Hexagonal Sc4As3Te from first principles

The starting structure is a guess, made by putting other elements into another crystal's structure, and relaxing or resizing it with learned potentials.

Method
Our DFT code relaxed the cell in r2SCAN, with our DFT code's soft PAW datasets, plane waves to 500 eV, Gaussian smearing of 0.1 eV. A copy was also relaxed with PBEsol (our DFT code), the machine-learned potential PET-OMat-S and the hybrid HSE03 (our DFT code).

Computing times, on virtual CPUs of a shared AMD EPYC server
Method | k-points | One run
r2SCAN (our DFT code) | 10×10×1 | 57 s on 1 CPU
r2SCAN (VASP) | 10×10×1 | not given
PBEsol (our DFT code) | 10×10×1 | 37 s on 1 CPU
r2SCAN+SOC (our DFT code) | 10×10×1 | 72 s on 2 CPUs
HSE03 (our DFT code) | 10×10×1 | 36 s on 8 CPUs
HSE06 (our DFT code) | 10×10×1 | 36 s on 8 CPUs
PET-OMat-S | n/a | under 1 s on 1 CPU
One run is the wall time to compute the 16-atom cell from scratch, at fixed geometry with those k-points, plus any analysis of its bands, orbitals and charges, which differs between methods.

HSE03 tends to make a metal's bands too wide and its moments too large, so a GGA is often nearer to measurement. HSE03 is the screened hybrid HSE with about the range that was first printed for it, which is shorter than HSE06's. The density of states is a broadened average over interpolated bands, and can be 20% or more from the value at the Fermi level itself.

Structure
{"space_group": "P63/mmc (No. 194)", "abc_angstrom": [3.938, 3.938, 25.802], "angles": [90, 90, 120], "sites": [["Sc", "4e", 0, 0, 0.1751], ["Sc", "4f", 0.3333, 0.6667, 0.0585], ["As", "2a", 0, 0, 0], ["As", "4f", 0.6667, 0.3333, 0.1205], ["Te", "2c", 0.3333, 0.6667, 0.25]]}

Stability
At 0 K, PBEsol finds no imaginary vibration at the zone centre.

Properties
Property | Method and value
Formation energy (eV/atom) | r2SCAN gives −1.603, PBEsol gives −1.423, PET-OMat-S gives −1.363
Bulk modulus (GPa) | PBEsol gives 87, PET-OMat-S gives 77
Density of states within 0.4 eV of E_F (states/eV per atom) | r2SCAN gives 0.32, PBEsol gives 0.30, HSE03 gives 0.27
Shear modulus (GPa) | PBEsol gives 55, PET-OMat-S gives 48